Relaxed structures: Fm-3m Al(100) on P63/m Ba4Ta2O9(10-12)

15 cells of Al(100) on 1 of Ba4Ta2O9(10-12), with [01-3] along [1-210]; the film is strained by +3.3% and −3.5% in the plane and +0.4% along its normal. The learned potential PET-MAD placed the film on the substrate, for up to three pairs of terminations. DFT then relaxed up to 6 Å on each side of the interface, with the rest of the substrate held and the rest of the film rigid, and the same atoms of each slab alone.

The interface (90 Al, 40 Ba, 90 O and 20 Ta atoms), relaxed in r2SCAN+rVV10:
240
Lattice="6.0694 0 0 0 19.4946 0 0 0 48" pbc="T T F"
O 4.5 13.931 6.736
O 1.426 13.905 6.977
Ba 5.959 11.847 7.113
O 2.521 4.77 7.349
O 3.032 11.537 7.451
Ba 0.054 4.116 7.615
Ta 3.052 13.55 7.809
Ba 6.067 14.868 8.897
O 3.103 15.148 8.936
O 4.731 5.743 9.043
O 4.849 10.043 9.013
O 4.273 2.997 9.149
Ta 3.057 4.817 9.114
Ba 0.118 7.956 9.111
O 4.564 12.77 9.218
Ba 3.032 17.584 9.252
Ta 3.229 10.985 9.377
O 1.551 3.26 9.467
O 1.829 12.606 9.476
O 1.95 9.626 9.71
O 2.658 0.627 9.832
O 1.849 6.119 9.774
Ba 0.109 0.886 9.991
O 0.983 17.024 10.471
Ta 3.06 2.307 10.679
Ba 0.125 11.456 11.041
O 3.339 4.318 11.238
O 3.597 11.309 11.236
O 4.389 17.189 11.262
Ba 0.031 4.678 11.442
Ba 3.094 14.105 11.415
O 5.83 14.657 11.622
O 4.569 1.749 11.673
Ba 3.017 7.457 11.706
O 5.707 7.683 11.693
O 1.679 2.214 11.997
Ta 6.044 16.646 12.06
O 0.415 18.24 13.017
O 1.214 12.793 13.152
O 1.459 15.666 13.318
Ba 3.035 17.966 13.323
O 1.169 6.045 13.515
O 1.63 8.801 13.498
Ba 0 1.244 13.628
Ta 0 7.841 13.565
Ba 3.035 10.991 13.628
Ta 0 14.141 13.692
O 4.9 15.937 13.741
O 4.439 13.181 13.758
Ba 3.035 4.017 13.933
O 4.61 6.316 13.938
O 4.855 9.189 14.104
O 5.654 3.742 14.239
O 4.249 0.058 15.066
Ta 0 5.339 15.167
Ba 3.035 14.709 15.409
O 0.415 14.316 15.53
O 0.29 7.408 15.644
O 1.405 0.446 15.672
Ba 3.035 7.535 15.841
Ba 0 17.282 15.841
O 1.63 4.876 16.011
O 2.745 17.409 16.039
O 2.619 10.501 16.153
Ba 0 10.108 16.274
Ta 3.035 19.478 16.516
O 4.855 5.264 16.617
O 3.45 1.58 17.443
O 4.249 15.628 17.579
Ba 0 1.306 17.75
O 4.494 18.501 17.744
O 4.204 8.88 17.942
O 4.665 11.636 17.924
Ta 3.035 10.676 17.991
Ba 3.035 4.078 18.055
Ba 0 13.826 18.055
Ta 3.035 16.976 18.118
O 1.405 16.016 18.185
O 1.866 18.771 18.167
Ba 0 6.851 18.36
O 1.576 9.151 18.365
O 1.82 12.024 18.53
O 2.619 6.576 18.666
O 1.214 2.892 19.492
Ta 3.035 8.173 19.594
Ba 0 17.543 19.835
O 3.45 17.15 19.957
O 4.439 3.28 20.098
O 3.325 10.243 20.07
Ba 3.035 0.622 20.268
Ba 0 10.369 20.268
O 4.665 7.711 20.438
O 5.779 0.748 20.466
O 5.654 13.336 20.579
Ba 3.035 12.942 20.701
Ta 0 2.818 20.942
O 1.82 8.099 21.044
O 0.415 4.415 21.87
O 1.214 18.462 22.006
O 1.459 1.841 22.171
Ba 3.035 4.14 22.176
O 1.169 11.714 22.369
Ta 0 13.51 22.418
O 1.63 14.47 22.351
Ta 0 0.315 22.545
Ba 0 6.913 22.481
Ba 3.035 16.66 22.481
O 4.9 2.111 22.594
O 4.439 18.85 22.612
Ba 3.035 9.686 22.786
O 4.61 11.985 22.792
O 4.855 14.858 22.957
O 5.654 9.411 23.093
O 3.987 5.98 23.727
Ta 6.067 10.985 24.046
Ba 3.026 0.88 24.312
O 0.374 0.45 24.405
O 0.276 13.062 24.493
Ba 0.009 3.492 24.605
Ba 3.033 13.262 24.593
O 1.274 6.436 24.681
O 2.76 3.757 24.775
Ba 0.029 16.008 24.935
O 2.787 16.164 24.902
O 1.594 10.511 24.957
Ta 2.987 5.921 25.312
O 4.85 10.875 25.51
O 3.547 7.529 26.125
O 4.412 2.11 26.361
O 4.481 4.92 26.452
O 4.606 17.559 26.619
O 1.506 2.229 26.744
Ta 3.01 16.574 26.708
Ta 3.019 3.348 26.791
Ba 6.022 7.007 26.788
O 4.337 14.717 26.81
O 1.818 5.032 26.865
O 1.652 14.887 26.914
O 1.581 17.723 26.927
Ba 3.05 9.845 27.063
Ba 6.02 0.195 27.158
O 2.702 12.37 27.195
Ba 0.015 12.555 27.18
Ta 3.011 13.945 28.136
Ba 6.049 3.735 28.342
Ba 6.059 16.078 28.541
O 3.308 3.426 28.695
O 3.188 16.049 28.768
O 4.437 13.336 29.272
O 1.569 13.848 29.406
Al 3.16 3.502 30.481
Al 3.135 16.578 30.546
Al 5.523 8.583 30.878
Al 1.963 7.437 31.032
Al 3.192 10.083 31.037
Al 4.468 12.676 30.957
Al 1.943 1.037 31.148
Al 4.37 6.021 31.095
Al 0.643 11.114 31.051
Al 4.335 19.036 31.101
Al 1.623 13.889 31.183
Al 0.81 17.942 31.238
Al 5.505 2.152 31.271
Al 0.831 4.847 31.311
Al 5.432 15.37 31.577
Al 2.478 11.952 33.023
Al 4.923 4.165 33.136
Al 0.102 6.8 33.121
Al 3.749 8.088 33.069
Al 1.29 9.35 33.062
Al 4.921 10.666 33.109
Al 3.582 14.485 33.097
Al 1.377 15.977 33.149
Al 0.088 0.308 33.19
Al 3.714 1.608 33.19
Al 1.344 2.913 33.175
Al 2.577 5.519 33.189
Al 0.008 13.211 33.188
Al 2.547 18.524 33.196
Al 4.924 17.282 33.256
Al 1.916 7.44 35.13
Al 5.542 8.761 35.107
Al 3.095 10.041 35.118
Al 0.695 11.329 35.142
Al 4.287 12.617 35.135
Al 1.867 13.926 35.137
Al 5.526 15.22 35.116
Al 1.893 0.939 35.18
Al 5.562 2.268 35.172
Al 3.126 3.552 35.164
Al 0.684 4.86 35.156
Al 4.357 6.16 35.164
Al 3.126 16.532 35.171
Al 0.695 17.828 35.191
Al 4.336 19.183 35.201
Al 0.08 0.298 37.163
Al 3.721 1.597 37.163
Al 1.294 2.897 37.163
Al 4.935 4.197 37.163
Al 2.508 5.496 37.163
Al 0.08 6.796 37.163
Al 3.721 8.095 37.163
Al 1.294 9.395 37.163
Al 4.935 10.695 37.163
Al 2.508 11.994 37.163
Al 0.08 13.294 37.163
Al 3.721 14.594 37.163
Al 1.294 15.893 37.163
Al 4.935 17.193 37.163
Al 2.508 18.493 37.163
Al 1.902 0.95 39.18
Al 5.544 2.249 39.18
Al 3.116 3.549 39.18
Al 0.688 4.848 39.18
Al 4.33 6.148 39.18
Al 1.902 7.448 39.18
Al 5.544 8.747 39.18
Al 3.116 10.047 39.18
Al 0.688 11.347 39.18
Al 4.33 12.646 39.18
Al 1.902 13.946 39.18
Al 5.544 15.246 39.18
Al 3.116 16.545 39.18
Al 0.688 17.845 39.18
Al 4.33 19.145 39.18
Al 0.08 0.298 41.217
Al 3.722 1.598 41.217
Al 1.294 2.898 41.217
Al 4.936 4.197 41.217
Al 2.508 5.497 41.217
Al 0.08 6.796 41.217
Al 3.722 8.096 41.217
Al 1.294 9.396 41.217
Al 4.936 10.695 41.217
Al 2.508 11.995 41.217
Al 0.08 13.295 41.217
Al 3.722 14.594 41.217
Al 1.294 15.894 41.217
Al 4.936 17.194 41.217
Al 2.508 18.493 41.217

The slab of P63/m Ba4Ta2O9(10-12) alone (40 Ba, 90 O and 20 Ta atoms), relaxed in r2SCAN+rVV10:
150
Lattice="6.0694 0 0 0 19.4946 0 0 0 35.84" pbc="T T F"
O 4.5 13.931 6.603
O 1.426 13.905 6.843
Ba 5.959 11.847 6.98
O 2.521 4.77 7.215
O 3.032 11.537 7.317
Ba 0.054 4.116 7.482
Ta 3.052 13.55 7.675
Ba 6.067 14.868 8.763
O 3.103 15.148 8.802
O 4.731 5.743 8.909
O 4.849 10.043 8.879
O 4.273 2.997 9.015
Ta 3.057 4.817 8.979
Ba 0.118 7.956 8.977
O 4.564 12.77 9.084
Ba 3.032 17.584 9.118
Ta 3.229 10.985 9.243
O 1.551 3.26 9.333
O 1.829 12.606 9.342
O 1.849 6.119 9.641
O 1.95 9.626 9.576
O 2.658 0.627 9.698
Ba 0.109 0.886 9.857
O 0.983 17.024 10.337
Ta 3.06 2.307 10.545
Ba 0.125 11.456 10.907
O 3.339 4.318 11.104
O 3.597 11.309 11.102
O 4.389 17.189 11.128
Ba 0.031 4.678 11.309
Ba 3.094 14.105 11.282
O 4.569 1.749 11.539
O 5.83 14.657 11.488
Ba 3.017 7.457 11.572
O 5.707 7.683 11.559
O 1.679 2.214 11.863
Ta 6.044 16.646 11.926
O 0.415 18.24 12.883
O 1.214 12.793 13.019
O 1.459 15.666 13.184
Ba 3.035 17.966 13.189
O 1.169 6.045 13.382
Ta 0 7.841 13.431
O 1.63 8.801 13.364
Ba 0 1.244 13.494
Ba 3.035 10.991 13.494
O 4.439 13.181 13.625
Ta 0 14.141 13.558
O 4.9 15.937 13.607
Ba 3.035 4.017 13.799
O 4.61 6.316 13.805
O 4.855 9.189 13.97
O 5.654 3.742 14.106
O 4.249 0.058 14.932
Ta 0 5.339 15.033
Ba 3.035 14.709 15.275
O 0.415 14.316 15.396
O 1.405 0.446 15.538
O 0.29 7.408 15.51
Ba 3.035 7.535 15.707
Ba 0 17.282 15.707
O 1.63 4.876 15.877
O 2.745 17.409 15.905
O 2.619 10.501 16.019
Ba 0 10.108 16.14
Ta 3.035 19.478 16.382
O 4.855 5.264 16.483
O 3.45 1.58 17.309
O 4.249 15.628 17.445
Ba 0 1.306 17.616
O 4.494 18.501 17.61
O 4.204 8.88 17.808
O 4.665 11.636 17.791
Ba 3.035 4.078 17.921
Ta 3.035 10.676 17.857
Ba 0 13.826 17.921
Ta 3.035 16.976 17.984
O 1.866 18.771 18.034
O 1.405 16.016 18.051
Ba 0 6.851 18.226
O 1.576 9.151 18.231
O 1.82 12.024 18.396
O 2.619 6.576 18.532
O 1.214 2.892 19.358
Ta 3.035 8.173 19.46
Ba 0 17.543 19.701
O 3.45 17.15 19.823
O 3.325 10.243 19.936
O 4.439 3.28 19.965
Ba 3.035 0.622 20.134
Ba 0 10.369 20.134
O 5.779 0.748 20.332
O 4.665 7.711 20.304
O 5.654 13.336 20.446
Ba 3.035 12.942 20.567
Ta 0 2.818 20.808
O 1.82 8.099 20.91
O 0.415 4.415 21.736
O 1.214 18.462 21.872
O 1.459 1.841 22.037
Ba 3.035 4.14 22.042
O 1.169 11.714 22.235
O 1.63 14.47 22.217
Ba 0 6.913 22.347
Ta 0 13.51 22.284
Ba 3.035 16.66 22.347
Ta 0 0.315 22.411
O 4.9 2.111 22.46
O 4.439 18.85 22.478
Ba 3.035 9.686 22.652
O 4.61 11.985 22.658
O 4.855 14.858 22.823
O 5.654 9.411 22.959
O 4.298 5.955 23.919
Ta 0.021 11.007 23.911
O 0.374 0.476 24.282
Ba 3.062 0.742 24.254
O 1.394 6.287 24.346
O 0.228 12.997 24.361
Ba 6.052 3.501 24.515
Ba 2.974 13.548 24.55
O 2.733 3.8 24.746
O 1.695 10.492 24.692
O 2.473 16.31 24.739
Ba 5.948 16.214 24.908
Ta 2.971 5.827 25.287
O 5.115 10.592 25.523
Ba 5.887 7.3 25.952
O 3.337 7.53 26.101
O 4.279 2.064 26.199
O 4.104 18.034 26.241
O 4.519 4.922 26.478
O 4.266 15.062 26.506
Ta 2.851 16.66 26.588
Ba 3.005 10.084 26.714
Ba 5.968 0.198 26.848
O 1.529 14.861 26.765
Ta 3.037 3.336 26.865
O 1.824 5.112 26.853
O 1.383 2.384 26.953
O 3.013 12.515 27.029
O 1.213 17.578 26.955
Ba 6.033 12.804 27.058
Ta 3.007 14.105 28.174
Ba 6.038 4.019 28.34
O 3.052 16.118 28.519
O 3.582 3.394 28.631
Ba 0.09 15.821 28.84
O 4.635 13.763 29.018
O 1.579 13.714 29.263

The strained slab of Fm-3m Al(100) alone (90 Al atoms), relaxed in r2SCAN+rVV10:
90
Lattice="6.0694 0 0 0 19.4946 0 0 0 24" pbc="T T F"
Al 1.905 0.943 6.937
Al 5.548 2.245 6.937
Al 3.119 3.542 6.937
Al 0.693 4.845 6.937
Al 4.332 6.141 6.937
Al 1.907 7.444 6.937
Al 5.546 8.74 6.937
Al 3.121 10.044 6.937
Al 0.691 11.339 6.938
Al 4.334 12.642 6.936
Al 1.905 13.939 6.938
Al 5.548 15.24 6.937
Al 3.12 16.54 6.938
Al 0.691 17.838 6.937
Al 4.334 19.14 6.937
Al 0.085 0.296 8.973
Al 3.727 1.596 8.972
Al 1.299 2.895 8.973
Al 4.94 4.196 8.972
Al 2.513 5.495 8.973
Al 0.085 6.795 8.972
Al 3.727 8.094 8.973
Al 1.299 9.394 8.972
Al 4.94 10.693 8.973
Al 2.513 11.993 8.972
Al 0.084 13.292 8.973
Al 3.727 14.592 8.972
Al 1.299 15.892 8.972
Al 4.941 17.192 8.973
Al 2.513 18.491 8.972
Al 1.906 0.943 10.987
Al 5.547 2.242 10.987
Al 3.12 3.542 10.987
Al 0.691 4.841 10.987
Al 4.333 6.142 10.987
Al 1.905 7.441 10.987
Al 5.548 8.741 10.987
Al 3.119 10.039 10.987
Al 0.692 11.34 10.987
Al 4.333 12.639 10.987
Al 1.906 13.939 10.987
Al 5.547 15.239 10.987
Al 3.119 16.538 10.987
Al 0.692 17.838 10.987
Al 4.333 19.137 10.987
Al 0.084 0.292 13.01
Al 3.726 1.592 13.01
Al 1.298 2.891 13.01
Al 4.94 4.191 13.01
Al 2.512 5.491 13.01
Al 0.084 6.79 13.01
Al 3.726 8.09 13.01
Al 1.298 9.39 13.01
Al 4.94 10.689 13.01
Al 2.512 11.989 13.01
Al 0.084 13.288 13.01
Al 3.726 14.588 13.01
Al 1.298 15.888 13.01
Al 4.94 17.187 13.01
Al 2.512 18.487 13.01
Al 1.906 0.944 15.026
Al 5.548 2.244 15.026
Al 3.12 3.543 15.026
Al 0.692 4.843 15.026
Al 4.334 6.143 15.026
Al 1.906 7.442 15.026
Al 5.548 8.742 15.026
Al 3.12 10.041 15.026
Al 0.692 11.341 15.026
Al 4.334 12.641 15.026
Al 1.906 13.94 15.026
Al 5.548 15.24 15.026
Al 3.12 16.54 15.026
Al 0.692 17.839 15.026
Al 4.334 19.139 15.026
Al 0.084 0.293 17.064
Al 3.726 1.592 17.064
Al 1.298 2.892 17.064
Al 4.94 4.192 17.064
Al 2.512 5.491 17.064
Al 0.084 6.791 17.064
Al 3.726 8.091 17.064
Al 1.298 9.39 17.064
Al 4.94 10.69 17.064
Al 2.512 11.99 17.064
Al 0.084 13.289 17.064
Al 3.726 14.589 17.064
Al 1.298 15.888 17.064
Al 4.94 17.188 17.064
Al 2.512 18.488 17.064
